Relaxed surfaces of TiCrAs (P-62m)

Miller indices refer to the conventional cell with roughly a = 6.5 Å, c = 3.6 Å. A slab's termination, or an adsorbate's site, needn't be the most stable one. Unless it was free, the lattice is the bulk crystal's, which may come from another functional.

A (10-11) slab (12 As, 12 Cr and 12 Ti atoms, net moment 23.8 μB), relaxed in r2SCAN with the first 14 atoms held:
36
Lattice="6.491 0 0 3.2455 6.7205 0 0 0 26.7611" pbc="T T F"
As 6.491 5.153 11.196
Ti 2.694 1.009 11.709
As 6.491 1.009 11.709
As 3.246 3.586 12.223
Cr 7.297 3.186 12.485
Ti 8.39 5.778 12.988
Cr 4.879 2.018 13.25
Ti 5.144 4.979 13.511
Cr 0.806 0.851 14.015
As 3.246 0.451 14.277
Ti 2.694 3.028 14.79
As 6.491 3.028 14.79
As 3.246 5.604 15.303
Cr 7.297 5.205 15.565
Ti 5.234 1.199 7.745
As 6.607 3.344 8.05
Cr 4.13 3.673 8.107
As 3.145 5.818 8.401
Ti 5.869 5.776 8.828
As 3.129 1.619 9.094
Cr 0.725 1.26 9.4
Ti 1.901 3.843 9.939
Cr 4.851 0.062 10.148
Ti 5.137 2.967 10.472
Cr 4.026 5.553 10.792
Ti 5.165 1.063 16.025
Cr 4.897 4.03 16.383
Ti 1.908 0.2 16.578
Cr 7.258 2.798 17.063
As 3.159 2.425 17.349
Ti 2.735 5 17.707
As 6.637 4.927 18.026
As 6.536 0.825 18.441
Cr 4.085 0.443 18.52
Ti 5.151 3.01 18.794
Cr 4.763 5.72 19.375
